Relaxed structures from a DFT study of interstitial H next to interstitial O in Si (Fd-3m)

They can include metastable forms and reference structures, such as a clean host or a free molecule. Learned potentials proposed many of the starting structures, and made any amorphous part.

A periodic cell (HOSi216, net moment 1 μB), relaxed in HSE06:
218
Lattice="16.3327 0 0 0 0 16.3327 0 -16.3327 0" pbc="T T T"
Si 0.684 -15.651 0.688
Si 11.567 -15.651 0.689
Si 6.136 -15.65 0.691
Si 3.402 -12.927 0.682
Si 8.849 -12.929 0.683
Si 14.29 -12.928 0.689
Si 0.682 -10.207 0.681
Si 6.126 -10.209 0.679
Si 11.569 -10.21 0.683
Si 3.408 -7.494 0.672
Si 8.849 -7.486 0.679
Si 14.289 -7.497 0.691
Si 0.685 -4.774 0.689
Si 6.134 -4.769 0.672
Si 11.566 -4.763 0.682
Si 3.413 -2.046 0.689
Si 8.846 -2.043 0.681
Si 14.291 -2.044 0.688
Si 4.763 -14.288 2.04
Si 10.209 -14.288 2.047
Si 15.652 -14.291 2.046
Si 2.041 -11.569 2.042
Si 7.486 -11.569 2.041
Si 12.928 -11.569 2.047
Si 4.766 -8.851 2.041
Si 15.65 -8.86 2.035
Si 10.209 -8.847 2.041
Si 2.049 -6.14 2.036
Si 7.49 -6.126 2.041
Si 12.928 -6.124 2.04
Si 4.78 -3.41 2.036
Si 10.208 -3.401 2.042
Si 15.654 -3.408 2.042
Si 2.047 -0.682 2.042
Si 7.5 -0.678 2.035
Si 12.93 -0.68 2.046
Si 3.405 -15.65 3.4
Si 14.292 -15.653 3.405
Si 8.843 -15.649 3.399
Si 0.679 -12.926 3.403
Si 6.122 -12.929 3.401
Si 11.573 -12.934 3.41
Si 3.404 -10.211 3.402
Si 8.849 -10.21 3.402
Si 14.289 -10.203 3.399
Si 0.687 -7.514 3.382
Si 6.13 -7.49 3.4
Si 11.568 -7.483 3.401
Si 3.42 -4.78 3.385
Si 8.851 -4.764 3.402
Si 14.289 -4.765 3.4
Si 0.687 -2.048 3.398
Si 6.153 -2.047 3.382
Si 11.566 -2.039 3.403
Si 15.65 -6.165 4.721
Si 2.06 -3.42 4.735
Si 4.804 -0.678 4.721
Si 2.037 -14.291 4.764
Si 7.482 -14.288 4.76
Si 12.935 -14.296 4.774
Si 4.761 -11.572 4.764
Si 10.209 -11.57 4.764
Si 15.648 -11.558 4.755
Si 2.043 -8.856 4.765
Si 7.489 -8.85 4.763
Si 12.928 -8.842 4.76
Si 4.772 -6.132 4.763
Si 10.211 -6.122 4.764
Si 7.495 -3.404 4.765
Si 12.931 -3.398 4.764
Si 10.197 -0.676 4.755
Si 15.658 -0.686 4.758
Si 0.708 -4.836 6.049
Si 3.476 -2.069 6.049
Si 0.695 -15.674 6.121
Si 6.128 -15.653 6.122
Si 11.561 -15.658 6.121
Si 3.4 -12.935 6.126
Si 8.841 -12.93 6.119
Si 14.297 -12.922 6.121
Si 0.68 -10.213 6.126
Si 6.125 -10.212 6.121
Si 11.569 -10.202 6.119
Si 3.412 -7.498 6.122
Si 8.851 -7.486 6.121
Si 14.293 -7.489 6.122
Si 6.137 -4.773 6.122
Si 11.574 -4.761 6.126
Si 14.314 -2.055 6.121
Si 8.853 -2.041 6.126
Si 15.678 -3.507 7.385
Si 2.146 -0.706 7.385
Si 4.762 -14.295 7.487
Si 10.199 -14.287 7.481
Si 15.681 -14.267 7.465
Si 2.042 -11.575 7.49
Si 7.482 -11.568 7.484
Si 12.926 -11.559 7.481
Si 4.768 -8.854 7.486
Si 10.208 -8.843 7.484
Si 15.653 -8.849 7.484
Si 2.05 -6.14 7.477
Si 7.493 -6.128 7.486
Si 12.935 -6.123 7.487
Si 4.779 -3.411 7.477
Si 10.214 -3.402 7.49
Si 7.488 -0.681 7.484
Si 12.907 -0.709 7.465
Si 13.981 -15.341 8.616
Si 0.815 -2.176 8.603
Si 3.407 -15.674 8.839
Si 8.843 -15.648 8.844
Si 6.123 -12.931 8.845
Si 11.473 -12.833 8.825
Si 3.403 -10.211 8.848
Si 8.807 -10.168 8.84
Si 14.287 -10.204 8.844
Si 0.684 -7.49 8.844
Si 6.112 -7.473 8.843
Si 11.57 -7.484 8.845
Si 3.4 -4.761 8.837
Si 8.851 -4.764 8.848
Si 14.314 -4.768 8.839
Si 6.13 -2.044 8.844
Si 0.684 -12.93 8.865
Si 11.569 -2.045 8.865
O 16.067 -1.095 9.213
H 14.522 -15.883 10.188
Si 2.045 -14.31 10.208
Si 7.483 -14.289 10.209
Si 12.787 -14.148 10.203
Si 4.763 -11.572 10.21
Si 15.647 -11.563 10.209
Si 10.146 -11.507 10.213
Si 2.042 -8.85 10.207
Si 7.462 -8.823 10.209
Si 12.928 -8.844 10.209
Si 4.756 -6.117 10.204
Si 10.212 -6.124 10.21
Si 15.657 -6.132 10.209
Si 2.038 -3.399 10.203
Si 7.489 -3.403 10.207
Si 12.949 -3.406 10.208
Si 4.772 -0.685 10.209
Si 10.202 -0.675 10.209
Si 15.565 -0.593 10.669
Si 6.127 -15.653 11.571
Si 11.563 -15.643 11.564
Si 3.404 -12.941 11.568
Si 8.837 -12.922 11.57
Si 14.282 -12.924 11.564
Si 0.681 -10.209 11.57
Si 6.121 -10.206 11.568
Si 11.561 -10.198 11.57
Si 3.401 -7.484 11.567
Si 8.845 -7.482 11.568
Si 14.292 -7.488 11.571
Si 0.678 -4.765 11.568
Si 6.123 -4.762 11.567
Si 11.58 -4.764 11.568
Si 3.404 -2.039 11.568
Si 8.848 -2.041 11.57
Si 0.773 -15.586 11.727
Si 14.225 -2.133 11.728
Si 4.767 -14.295 12.936
Si 10.203 -14.286 12.93
Si 2.04 -11.575 12.927
Si 7.48 -11.565 12.934
Si 12.925 -11.564 12.93
Si 4.762 -8.846 12.928
Si 10.205 -8.841 12.934
Si 15.653 -8.848 12.932
Si 2.041 -6.124 12.929
Si 7.485 -6.122 12.928
Si 12.934 -6.128 12.936
Si 4.763 -3.402 12.929
Si 10.214 -3.4 12.927
Si 7.488 -0.681 12.932
Si 15.638 -14.254 12.976
Si 15.667 -3.454 12.995
Si 2.093 -0.695 12.995
Si 12.893 -0.666 12.976
Si 3.435 -15.651 14.331
Si 8.844 -15.649 14.293
Si 14.289 -15.649 14.312
Si 0.678 -12.905 14.319
Si 6.124 -12.928 14.294
Si 11.568 -12.929 14.292
Si 3.403 -10.212 14.285
Si 8.846 -10.207 14.292
Si 14.288 -10.205 14.293
Si 0.681 -7.488 14.292
Si 6.127 -7.488 14.287
Si 11.567 -7.484 14.294
Si 3.404 -4.765 14.291
Si 8.851 -4.763 14.285
Si 14.291 -4.796 14.331
Si 0.689 -2.049 14.319
Si 6.127 -2.042 14.292
Si 11.544 -2.039 14.319
Si 2.043 -8.852 15.647
Si 4.768 -6.128 15.648
Si 7.492 -3.403 15.647
Si 2.042 -14.289 15.659
Si 7.486 -14.287 15.655
Si 12.925 -14.286 15.663
Si 4.762 -11.568 15.652
Si 10.207 -11.568 15.653
Si 15.647 -11.556 15.667
Si 7.486 -8.846 15.652
Si 12.927 -8.847 15.655
Si 10.207 -6.122 15.652
Si 15.656 -6.147 15.675
Si 2.051 -3.412 15.669
Si 12.928 -3.402 15.659
Si 4.787 -0.684 15.675
Si 10.195 -0.675 15.667
Si 15.654 -0.682 15.666

A periodic cell (HOSi216, charge -1), relaxed in HSE06:
218
Lattice="16.3327 0 0 0 0 16.3327 0 -16.3327 0" pbc="T T T"
Si 0.681 -15.651 0.678
Si 6.124 -15.652 0.684
Si 11.563 -15.649 0.687
Si 3.402 -12.934 0.679
Si 8.847 -12.929 0.681
Si 14.289 -12.923 0.687
Si 0.682 -10.196 0.692
Si 6.125 -10.21 0.678
Si 11.569 -10.207 0.681
Si 3.406 -7.489 0.672
Si 8.85 -7.486 0.678
Si 14.291 -7.484 0.684
Si 0.682 -4.764 0.676
Si 6.129 -4.766 0.672
Si 11.574 -4.762 0.679
Si 3.403 -2.042 0.676
Si 8.836 -2.042 0.691
Si 14.291 -2.042 0.678
Si 4.762 -14.29 2.043
Si 10.206 -14.288 2.047
Si 15.652 -14.291 2.042
Si 2.041 -11.572 2.04
Si 7.486 -11.57 2.042
Si 12.928 -11.566 2.047
Si 4.765 -8.85 2.038
Si 10.209 -8.846 2.042
Si 15.651 -8.847 2.041
Si 2.044 -6.13 2.03
Si 7.489 -6.125 2.038
Si 12.93 -6.122 2.043
Si 4.77 -3.404 2.03
Si 10.212 -3.401 2.04
Si 15.652 -3.404 2.038
Si 2.044 -0.68 2.038
Si 7.487 -0.678 2.041
Si 12.93 -0.68 2.042
Si 3.403 -15.653 3.402
Si 8.843 -15.652 3.403
Si 14.293 -15.653 3.404
Si 0.68 -12.931 3.404
Si 6.125 -12.932 3.402
Si 11.57 -12.93 3.408
Si 3.406 -10.216 3.398
Si 8.85 -10.21 3.402
Si 14.291 -10.203 3.403
Si 0.687 -7.5 3.387
Si 6.13 -7.49 3.397
Si 11.572 -7.485 3.402
Si 3.414 -4.774 3.385
Si 8.855 -4.766 3.398
Si 14.293 -4.763 3.402
Si 0.685 -2.045 3.397
Si 6.14 -2.047 3.387
Si 11.571 -2.041 3.404
Si 15.655 -6.153 4.735
Si 2.056 -3.416 4.741
Si 4.793 -0.682 4.734
Si 2.037 -14.296 4.769
Si 7.485 -14.29 4.765
Si 12.932 -14.293 4.768
Si 4.763 -11.575 4.764
Si 10.209 -11.569 4.767
Si 15.649 -11.566 4.76
Si 2.044 -8.857 4.757
Si 7.489 -8.85 4.763
Si 12.93 -8.845 4.765
Si 4.77 -6.13 4.757
Si 10.214 -6.123 4.764
Si 7.497 -3.404 4.757
Si 12.936 -3.397 4.769
Si 10.206 -0.677 4.76
Si 15.658 -0.685 4.761
Si 0.684 -15.666 6.131
Si 6.125 -15.653 6.125
Si 11.568 -15.658 6.123
Si 3.4 -12.934 6.127
Si 8.848 -12.934 6.125
Si 14.298 -12.928 6.123
Si 0.682 -10.212 6.124
Si 6.129 -10.216 6.122
Si 11.574 -10.209 6.125
Si 3.414 -7.503 6.114
Si 8.855 -7.489 6.122
Si 14.293 -7.485 6.125
Si 0.703 -4.817 6.07
Si 6.142 -4.774 6.114
Si 11.574 -4.76 6.127
Si 3.457 -2.063 6.07
Si 8.852 -2.042 6.124
Si 14.306 -2.045 6.131
Si 15.682 -3.475 7.413
Si 2.115 -0.71 7.412
Si 4.759 -14.296 7.491
Si 10.211 -14.287 7.488
Si 15.644 -14.295 7.486
Si 2.036 -11.576 7.491
Si 7.487 -11.572 7.486
Si 12.926 -11.571 7.488
Si 4.77 -8.857 7.483
Si 10.212 -8.848 7.486
Si 15.653 -8.85 7.484
Si 2.056 -6.147 7.472
Si 7.497 -6.13 7.483
Si 12.936 -6.119 7.491
Si 4.787 -3.416 7.472
Si 10.216 -3.397 7.491
Si 7.49 -0.68 7.484
Si 12.935 -0.671 7.486
Si 0.844 -2.204 8.684
Si 3.396 -15.666 8.843
Si 8.849 -15.651 8.846
Si 14.195 -15.555 8.831
Si 6.123 -12.931 8.847
Si 3.403 -10.212 8.845
Si 8.836 -10.196 8.846
Si 14.291 -10.209 8.846
Si 0.685 -7.491 8.842
Si 6.14 -7.5 8.841
Si 11.571 -7.483 8.847
Si 3.457 -4.817 8.824
Si 8.852 -4.764 8.845
Si 14.306 -4.757 8.843
Si 6.13 -2.045 8.842
Si 0.674 -12.937 8.853
Si 11.531 -12.892 8.856
Si 11.577 -2.035 8.853
O 16.257 -1.283 9.603
Si 2.042 -14.295 10.216
Si 7.486 -14.291 10.208
Si 12.877 -14.237 10.218
Si 4.767 -11.566 10.21
Si 15.647 -11.568 10.213
Si 10.182 -11.542 10.21
Si 2.044 -8.85 10.207
Si 7.486 -8.847 10.209
Si 12.93 -8.846 10.208
Si 4.793 -6.153 10.205
Si 10.205 -6.127 10.211
Si 15.658 -6.127 10.202
Si 2.115 -3.475 10.178
Si 7.49 -3.404 10.208
Si 12.935 -3.402 10.216
Si 4.766 -0.685 10.202
Si 10.208 -0.675 10.213
Si 15.288 -0.316 10.572
H 14.339 -15.699 11.521
Si 6.123 -15.653 11.567
Si 11.561 -15.644 11.577
Si 3.404 -12.928 11.562
Si 8.84 -12.923 11.571
Si 14.283 -12.921 11.577
Si 0.681 -10.209 11.569
Si 6.124 -10.203 11.569
Si 11.563 -10.2 11.571
Si 3.403 -7.485 11.567
Si 8.843 -7.484 11.569
Si 14.293 -7.484 11.567
Si 0.684 -4.757 11.554
Si 6.125 -4.763 11.567
Si 11.568 -4.764 11.562
Si 3.396 -2.045 11.554
Si 8.849 -2.042 11.569
Si 0.696 -15.555 11.666
Si 14.195 -2.056 11.665
Si 4.76 -14.293 12.928
Si 10.197 -14.288 12.932
Si 2.039 -11.571 12.934
Si 7.48 -11.566 12.932
Si 12.928 -11.558 12.932
Si 4.762 -8.845 12.93
Si 10.206 -8.84 12.932
Si 15.652 -8.846 12.93
Si 2.037 -6.119 12.924
Si 7.485 -6.122 12.93
Si 12.932 -6.12 12.928
Si 4.759 -3.397 12.924
Si 10.211 -3.4 12.934
Si 15.644 -3.402 12.925
Si 2.042 -0.671 12.925
Si 7.486 -0.68 12.93
Si 15.642 -14.237 12.983
Si 12.877 -0.669 12.983
Si 3.404 -15.658 14.292
Si 8.84 -15.649 14.297
Si 14.283 -15.644 14.299
Si 0.671 -12.892 14.329
Si 6.12 -12.93 14.29
Si 11.569 -12.93 14.291
Si 3.402 -10.209 14.286
Si 8.847 -10.207 14.291
Si 14.289 -10.2 14.297
Si 0.68 -7.483 14.289
Si 6.125 -7.485 14.288
Si 11.57 -7.48 14.29
Si 3.4 -4.76 14.286
Si 8.848 -4.762 14.286
Si 14.298 -4.764 14.292
Si 0.674 -2.035 14.283
Si 6.123 -2.041 14.289
Si 11.532 -2.031 14.328
Si 2.039 -14.287 15.649
Si 2.041 -8.848 15.648
Si 4.763 -6.123 15.646
Si 2.036 -3.397 15.644
Si 7.487 -3.401 15.648
Si 12.926 -3.4 15.649
Si 7.48 -14.288 15.654
Si 12.928 -14.288 15.663
Si 4.76 -11.569 15.651
Si 10.209 -11.569 15.651
Si 15.65 -11.542 15.678
Si 7.486 -8.846 15.651
Si 12.928 -8.84 15.654
Si 10.209 -6.12 15.651
Si 15.649 -6.127 15.655
Si 4.767 -0.677 15.654
Si 10.182 -0.678 15.678
Si 15.647 -0.675 15.653

A periodic cell (HOSi216, charge +1), relaxed in HSE06:
218
Lattice="16.3327 0 0 0 0 16.3327 0 -16.3327 0" pbc="T T T"
Si 0.683 -15.65 0.687
Si 11.564 -15.65 0.69
Si 6.135 -15.65 0.693
Si 3.4 -12.927 0.68
Si 8.846 -12.928 0.685
Si 14.289 -12.925 0.69
Si 0.683 -10.21 0.68
Si 6.124 -10.208 0.679
Si 11.567 -10.207 0.685
Si 3.408 -7.495 0.67
Si 8.847 -7.485 0.679
Si 14.289 -7.495 0.693
Si 0.684 -4.773 0.687
Si 6.134 -4.769 0.67
Si 11.566 -4.761 0.68
Si 3.412 -2.045 0.686
Si 8.849 -2.044 0.68
Si 14.289 -2.044 0.687
Si 4.76 -14.288 2.039
Si 10.207 -14.288 2.049
Si 15.652 -14.29 2.045
Si 2.04 -11.57 2.043
Si 7.484 -11.568 2.041
Si 12.927 -11.568 2.049
Si 4.765 -8.85 2.04
Si 15.65 -8.867 2.037
Si 10.207 -8.845 2.041
Si 2.049 -6.141 2.032
Si 7.489 -6.126 2.04
Si 12.927 -6.121 2.039
Si 4.78 -3.41 2.032
Si 10.209 -3.401 2.043
Si 15.654 -3.408 2.04
Si 2.047 -0.682 2.04
Si 7.507 -0.679 2.037
Si 12.929 -0.68 2.045
Si 3.405 -15.653 3.4
Si 14.293 -15.654 3.404
Si 8.851 -15.65 3.41
Si 0.68 -12.932 3.405
Si 6.121 -12.93 3.399
Si 11.568 -12.929 3.408
Si 3.405 -10.213 3.4
Si 8.846 -10.208 3.4
Si 14.288 -10.212 3.409
Si 0.688 -7.518 3.377
Si 6.13 -7.491 3.398
Si 11.568 -7.482 3.399
Si 3.421 -4.782 3.38
Si 8.852 -4.766 3.4
Si 14.292 -4.766 3.4
Si 0.689 -2.05 3.394
Si 6.157 -2.049 3.377
Si 11.571 -2.041 3.405
Si 15.651 -6.171 4.715
Si 2.062 -3.423 4.729
Si 4.81 -0.679 4.715
Si 2.04 -14.293 4.766
Si 7.48 -14.289 4.759
Si 12.933 -14.294 4.765
Si 4.762 -11.572 4.763
Si 10.206 -11.567 4.763
Si 15.654 -11.57 4.768
Si 2.044 -8.858 4.762
Si 7.488 -8.849 4.762
Si 12.927 -8.841 4.759
Si 4.772 -6.133 4.76
Si 10.211 -6.123 4.763
Si 7.497 -3.405 4.761
Si 12.932 -3.401 4.766
Si 10.21 -0.682 4.768
Si 15.66 -0.688 4.753
Si 0.714 -4.847 6.037
Si 3.486 -2.075 6.037
Si 0.697 -15.684 6.121
Si 6.128 -15.654 6.12
Si 11.568 -15.646 6.129
Si 3.403 -12.935 6.126
Si 8.837 -12.926 6.115
Si 14.285 -12.928 6.129
Si 0.682 -10.212 6.129
Si 6.125 -10.212 6.12
Si 11.565 -10.198 6.115
Si 3.414 -7.501 6.118
Si 8.851 -7.486 6.12
Si 14.293 -7.489 6.12
Si 6.14 -4.775 6.118
Si 11.574 -4.764 6.126
Si 14.323 -2.058 6.12
Si 8.851 -2.043 6.129
Si 15.684 -3.523 7.374
Si 2.162 -0.713 7.374
Si 4.764 -14.295 7.485
Si 10.189 -14.282 7.482
Si 15.693 -14.277 7.482
Si 2.046 -11.572 7.488
Si 7.481 -11.567 7.484
Si 12.922 -11.55 7.482
Si 4.769 -8.855 7.484
Si 10.206 -8.842 7.484
Si 15.652 -8.847 7.483
Si 2.053 -6.145 7.473
Si 7.493 -6.13 7.484
Si 12.933 -6.125 7.485
Si 4.784 -3.414 7.473
Si 10.211 -3.407 7.488
Si 7.486 -0.681 7.483
Si 12.916 -0.721 7.482
Si 0.847 -2.208 8.576
Si 14.018 -15.379 8.701
Si 3.412 -15.676 8.835
Si 8.837 -15.646 8.846
Si 6.122 -12.929 8.845
Si 11.461 -12.822 8.821
Si 3.405 -10.209 8.849
Si 8.808 -10.169 8.84
Si 14.285 -10.198 8.846
Si 0.685 -7.49 8.842
Si 6.115 -7.476 8.841
Si 11.568 -7.483 8.845
Si 3.412 -4.773 8.829
Si 8.848 -4.766 8.849
Si 14.315 -4.773 8.835
Si 6.129 -2.046 8.842
Si 0.683 -12.916 8.869
Si 11.555 -2.044 8.869
O 16.096 -1.126 9.201
H 14.54 -15.899 10.145
Si 2.049 -14.303 10.197
Si 7.48 -14.286 10.21
Si 12.769 -14.13 10.22
Si 4.764 -11.57 10.208
Si 15.644 -11.553 10.212
Si 10.142 -11.503 10.222
Si 2.043 -8.847 10.207
Si 7.463 -8.824 10.211
Si 12.925 -8.841 10.21
Si 4.761 -6.122 10.203
Si 10.209 -6.125 10.208
Si 15.656 -6.134 10.207
Si 2.054 -3.415 10.197
Si 7.486 -3.404 10.207
Si 12.942 -3.41 10.197
Si 4.773 -0.684 10.207
Si 10.192 -0.673 10.212
Si 15.599 -0.628 10.645
Si 6.126 -15.652 11.571
Si 11.541 -15.635 11.569
Si 3.405 -12.938 11.567
Si 8.83 -12.918 11.573
Si 14.274 -12.903 11.569
Si 0.681 -10.202 11.572
Si 6.119 -10.204 11.569
Si 11.558 -10.191 11.573
Si 3.4 -7.482 11.566
Si 8.843 -7.48 11.569
Si 14.291 -7.487 11.571
Si 0.678 -4.766 11.562
Si 6.121 -4.761 11.566
Si 11.576 -4.766 11.567
Si 3.405 -2.039 11.562
Si 8.841 -2.043 11.572
Si 0.76 -15.566 11.719
Si 14.205 -2.121 11.719
Si 4.767 -14.293 12.934
Si 10.191 -14.277 12.94
Si 2.04 -11.572 12.925
Si 7.476 -11.561 12.937
Si 12.916 -11.552 12.94
Si 4.759 -8.844 12.928
Si 10.2 -8.837 12.937
Si 15.651 -8.845 12.933
Si 2.041 -6.122 12.929
Si 7.483 -6.121 12.928
Si 12.932 -6.128 12.934
Si 4.761 -3.402 12.929
Si 10.211 -3.401 12.925
Si 7.484 -0.679 12.933
Si 15.62 -14.245 12.981
Si 15.669 -3.444 12.986
Si 2.083 -0.698 12.987
Si 12.884 -0.649 12.981
Si 3.43 -15.648 14.322
Si 8.838 -15.648 14.298
Si 14.283 -15.644 14.322
Si 0.676 -12.901 14.313
Si 6.12 -12.926 14.295
Si 11.563 -12.924 14.297
Si 3.402 -10.21 14.285
Si 8.844 -10.205 14.294
Si 14.287 -10.199 14.298
Si 0.681 -7.486 14.291
Si 6.125 -7.487 14.286
Si 11.565 -7.481 14.296
Si 3.403 -4.765 14.29
Si 8.849 -4.763 14.285
Si 14.287 -4.79 14.322
Si 0.685 -2.046 14.32
Si 6.125 -2.042 14.291
Si 11.54 -2.037 14.314
Si 2.042 -8.852 15.646
Si 4.767 -6.128 15.646
Si 7.491 -3.403 15.646
Si 2.037 -14.288 15.655
Si 7.481 -14.285 15.657
Si 12.919 -14.28 15.669
Si 4.759 -11.566 15.652
Si 10.203 -11.564 15.658
Si 15.644 -11.556 15.666
Si 7.483 -8.844 15.653
Si 12.924 -8.842 15.657
Si 10.205 -6.12 15.652
Si 15.655 -6.143 15.671
Si 2.051 -3.412 15.666
Si 12.927 -3.398 15.655
Si 4.782 -0.684 15.671
Si 10.195 -0.672 15.666
Si 15.651 -0.679 15.667

A periodic cell (HOSi216, charge -1), relaxed in HSE06:
218
Lattice="16.3327 0 0 0 0 16.3327 0 -16.3327 0" pbc="T T T"
Si 0.684 -15.652 0.689
Si 6.135 -15.65 0.688
Si 11.569 -15.651 0.689
Si 3.403 -12.928 0.683
Si 8.851 -12.931 0.683
Si 14.29 -12.93 0.689
Si 0.682 -10.207 0.681
Si 6.126 -10.211 0.679
Si 11.57 -10.212 0.683
Si 3.407 -7.494 0.672
Si 8.85 -7.487 0.679
Si 14.289 -7.496 0.689
Si 0.684 -4.774 0.688
Si 6.133 -4.768 0.672
Si 11.567 -4.764 0.683
Si 3.413 -2.045 0.688
Si 8.846 -2.043 0.681
Si 14.291 -2.045 0.689
Si 4.765 -14.288 2.04
Si 10.21 -14.289 2.048
Si 15.652 -14.291 2.048
Si 2.04 -11.569 2.042
Si 7.488 -11.571 2.042
Si 12.928 -11.571 2.049
Si 4.766 -8.851 2.041
Si 15.649 -8.858 2.034
Si 10.21 -8.849 2.042
Si 2.048 -6.14 2.037
Si 7.49 -6.127 2.041
Si 12.927 -6.126 2.04
Si 4.779 -3.409 2.037
Si 10.208 -3.401 2.042
Si 15.653 -3.407 2.043
Si 2.046 -0.682 2.043
Si 7.497 -0.677 2.034
Si 12.93 -0.68 2.048
Si 8.839 -15.65 3.395
Si 14.29 -15.651 3.407
Si 3.404 -15.649 3.399
Si 0.677 -12.923 3.403
Si 6.124 -12.93 3.402
Si 11.578 -12.939 3.412
Si 3.402 -10.212 3.403
Si 8.852 -10.213 3.403
Si 14.289 -10.2 3.395
Si 0.685 -7.513 3.384
Si 6.13 -7.491 3.401
Si 11.569 -7.485 3.402
Si 3.418 -4.779 3.387
Si 8.851 -4.763 3.403
Si 14.288 -4.765 3.399
Si 0.685 -2.046 3.401
Si 6.152 -2.046 3.384
Si 11.562 -2.038 3.403
Si 15.648 -6.163 4.723
Si 2.058 -3.419 4.738
Si 4.802 -0.677 4.723
Si 2.035 -14.291 4.762
Si 7.484 -14.289 4.76
Si 12.938 -14.299 4.784
Si 4.761 -11.572 4.764
Si 10.213 -11.574 4.766
Si 15.645 -11.554 4.752
Si 2.042 -8.856 4.766
Si 7.49 -8.851 4.763
Si 12.928 -8.845 4.76
Si 4.771 -6.132 4.764
Si 10.211 -6.122 4.764
Si 7.495 -3.403 4.766
Si 12.93 -3.396 4.762
Si 10.193 -0.673 4.752
Si 15.656 -0.684 4.762
Si 0.698 -15.672 6.122
Si 6.129 -15.653 6.123
Si 11.567 -15.664 6.127
Si 3.397 -12.936 6.126
Si 8.844 -12.935 6.123
Si 14.303 -12.928 6.127
Si 0.68 -10.214 6.124
Si 6.126 -10.213 6.122
Si 11.574 -10.205 6.123
Si 3.411 -7.498 6.122
Si 8.852 -7.487 6.122
Si 14.292 -7.49 6.123
Si 0.706 -4.833 6.053
Si 6.137 -4.772 6.122
Si 11.575 -4.758 6.126
Si 3.472 -2.067 6.053
Si 14.311 -2.059 6.122
Si 8.853 -2.041 6.124
Si 15.676 -3.502 7.388
Si 2.142 -0.704 7.388
Si 4.76 -14.296 7.487
Si 10.206 -14.29 7.482
Si 15.685 -14.266 7.464
Si 2.04 -11.574 7.49
Si 7.484 -11.57 7.484
Si 12.929 -11.567 7.482
Si 4.768 -8.854 7.486
Si 15.652 -8.851 7.484
Si 10.209 -8.845 7.484
Si 2.049 -6.138 7.478
Si 7.493 -6.129 7.486
Si 12.935 -6.121 7.487
Si 4.778 -3.41 7.478
Si 10.213 -3.401 7.49
Si 7.49 -0.68 7.484
Si 12.905 -0.713 7.464
Si 13.92 -15.281 8.538
Si 0.805 -2.166 8.611
Si 3.403 -15.673 8.839
Si 8.845 -15.647 8.842
Si 6.124 -12.932 8.845
Si 11.481 -12.842 8.827
Si 3.403 -10.212 8.846
Si 8.806 -10.167 8.839
Si 14.286 -10.206 8.842
Si 0.683 -7.491 8.844
Si 6.111 -7.472 8.843
Si 11.571 -7.485 8.845
Si 3.395 -4.756 8.839
Si 8.851 -4.764 8.846
Si 14.312 -4.764 8.839
Si 6.13 -2.044 8.844
Si 0.691 -12.934 8.865
Si 11.573 -2.051 8.865
O 16.056 -1.084 9.209
H 14.501 -15.862 10.192
Si 2.045 -14.311 10.214
Si 7.485 -14.29 10.207
Si 12.792 -14.153 10.206
Si 4.763 -11.573 10.209
Si 15.647 -11.568 10.207
Si 10.147 -11.508 10.208
Si 2.041 -8.851 10.207
Si 7.461 -8.822 10.208
Si 12.929 -8.846 10.207
Si 4.754 -6.115 10.203
Si 10.212 -6.124 10.209
Si 15.656 -6.131 10.209
Si 2.031 -3.392 10.205
Si 7.49 -3.402 10.207
Si 12.95 -3.406 10.214
Si 4.77 -0.685 10.209
Si 10.208 -0.676 10.207
Si 15.535 -0.563 10.656
Si 6.128 -15.653 11.571
Si 11.572 -15.647 11.566
Si 3.403 -12.942 11.568
Si 8.839 -12.923 11.568
Si 14.286 -12.933 11.566
Si 0.68 -10.212 11.568
Si 6.122 -10.207 11.567
Si 11.562 -10.2 11.568
Si 3.401 -7.485 11.566
Si 8.846 -7.483 11.567
Si 14.292 -7.489 11.571
Si 0.678 -4.763 11.568
Si 6.124 -4.762 11.566
Si 11.581 -4.764 11.568
Si 3.402 -2.039 11.568
Si 8.851 -2.041 11.568
Si 0.769 -15.591 11.722
Si 14.23 -2.13 11.722
Si 4.767 -14.295 12.935
Si 10.206 -14.288 12.926
Si 2.039 -11.576 12.928
Si 7.482 -11.567 12.932
Si 12.927 -11.567 12.926
Si 4.762 -8.847 12.927
Si 10.206 -8.843 12.932
Si 15.653 -8.85 12.93
Si 2.04 -6.124 12.928
Si 7.486 -6.123 12.927
Si 12.934 -6.128 12.935
Si 4.763 -3.401 12.928
Si 10.215 -3.4 12.928
Si 7.489 -0.681 12.93
Si 15.643 -14.256 12.975
Si 15.664 -3.45 12.99
Si 2.089 -0.693 12.99
Si 12.895 -0.671 12.975
Si 3.432 -15.653 14.328
Si 14.29 -15.651 14.307
Si 8.846 -15.649 14.29
Si 0.681 -12.907 14.32
Si 6.125 -12.929 14.293
Si 11.571 -12.932 14.288
Si 3.402 -10.212 14.284
Si 8.847 -10.208 14.29
Si 14.288 -10.207 14.291
Si 0.681 -7.488 14.291
Si 6.127 -7.488 14.287
Si 11.568 -7.486 14.293
Si 3.404 -4.765 14.29
Si 8.851 -4.763 14.284
Si 14.292 -4.793 14.328
Si 0.688 -2.049 14.317
Si 6.127 -2.042 14.291
Si 11.546 -2.042 14.32
Si 2.042 -8.853 15.646
Si 4.767 -6.128 15.647
Si 7.492 -3.403 15.646
Si 2.043 -14.289 15.661
Si 7.488 -14.288 15.654
Si 12.927 -14.288 15.661
Si 4.763 -11.569 15.651
Si 10.209 -11.57 15.651
Si 15.647 -11.557 15.666
Si 7.487 -8.848 15.652
Si 12.927 -8.849 15.654
Si 10.208 -6.124 15.651
Si 15.655 -6.146 15.673
Si 2.05 -3.411 15.668
Si 12.928 -3.404 15.662
Si 4.785 -0.683 15.673
Si 10.196 -0.676 15.666
Si 15.654 -0.682 15.666
